Relaxed surfaces of BeMn16Ca7As16 (Pm)

Miller indices refer to the conventional cell with roughly a = 7.3 Å, b = 16.8 Å, c = 6.9 Å, beta = 89.9°. A slab's termination, or an adsorbate's site, needn't be the most stable one. Unless it was free, the lattice is the bulk crystal's, which may come from another functional.

A (010) slab (32 As, 2 Be, 14 Ca and 32 Mn atoms), relaxed in r2SCAN with the first 32 atoms held:
80
Lattice="10.044 0 0 0.4002 10.0027 0 0 0 29.6816" pbc="T T F"
Ca 0.01 0.013 11.7
Ca 5.232 5.015 11.7
Mn 7.379 1.024 13.825
Ca 2.622 2.462 13.779
As 5.594 2.851 13.771
Mn 7.909 3.918 13.76
Mn 2.557 6.025 13.825
Ca 7.844 7.463 13.779
As 0.773 7.853 13.771
Mn 3.087 8.919 13.76
As 9.69 2.166 13.889
As 4.868 7.167 13.889
As 3.047 0.28 15.857
Mn 5.287 1.409 15.857
Be 9.957 3.538 15.857
As 2.11 4.523 15.857
Ca 5.231 4.955 15.857
As 8.269 5.282 15.857
Mn 0.466 6.41 15.857
Be 5.135 8.54 15.857
As 7.332 9.524 15.857
Ca 0.409 9.956 15.857
As 9.69 2.166 17.825
As 4.868 7.167 17.825
Mn 7.379 1.024 17.889
Ca 2.622 2.462 17.935
As 5.594 2.851 17.943
Mn 2.557 6.025 17.889
Ca 7.844 7.463 17.935
As 0.773 7.853 17.943
Mn 7.909 3.918 17.953
Mn 3.087 8.919 17.953
As 2.873 0.315 7.402
As 2.221 4.709 7.392
As 8.095 5.316 7.402
As 7.443 9.71 7.392
Mn 5.189 1.399 7.573
Mn 10.013 3.595 7.583
Mn 0.367 6.4 7.573
Mn 5.191 8.597 7.583
Mn 0.337 0.082 8.139
Mn 5.559 5.084 8.139
Mn 7.354 1.037 9.469
Ca 2.611 2.561 9.464
As 5.597 2.932 9.547
Mn 7.921 3.99 9.512
Mn 2.532 6.038 9.469
Ca 7.833 7.563 9.464
As 0.775 7.933 9.547
Mn 3.099 8.991 9.512
As 9.68 2.099 9.592
As 4.858 7.1 9.592
Mn 5.29 1.457 11.639
Mn 0.468 6.458 11.639
As 2.996 0.363 11.666
As 2.267 4.653 11.66
As 8.219 5.364 11.666
As 7.489 9.655 11.66
Mn 10.023 3.562 11.751
Mn 5.202 8.563 11.751
Mn 9.992 3.512 20.002
As 2.261 4.613 20.044
Mn 5.171 8.513 20.002
As 7.483 9.614 20.044
Ca 0.016 0 20.103
As 3.002 0.396 20.065
Mn 5.305 1.471 20.101
Ca 5.238 5.001 20.103
As 8.224 5.397 20.065
Mn 0.483 6.472 20.101
Mn 7.456 1.236 21.923
Mn 2.634 6.238 21.923
Ca 2.617 2.525 22.023
Mn 7.834 3.843 22.001
Ca 7.839 7.526 22.023
Mn 3.012 8.845 22.001
As 9.727 2.195 22.179
As 5.568 2.822 22.23
As 4.905 7.196 22.179
As 0.746 7.823 22.23
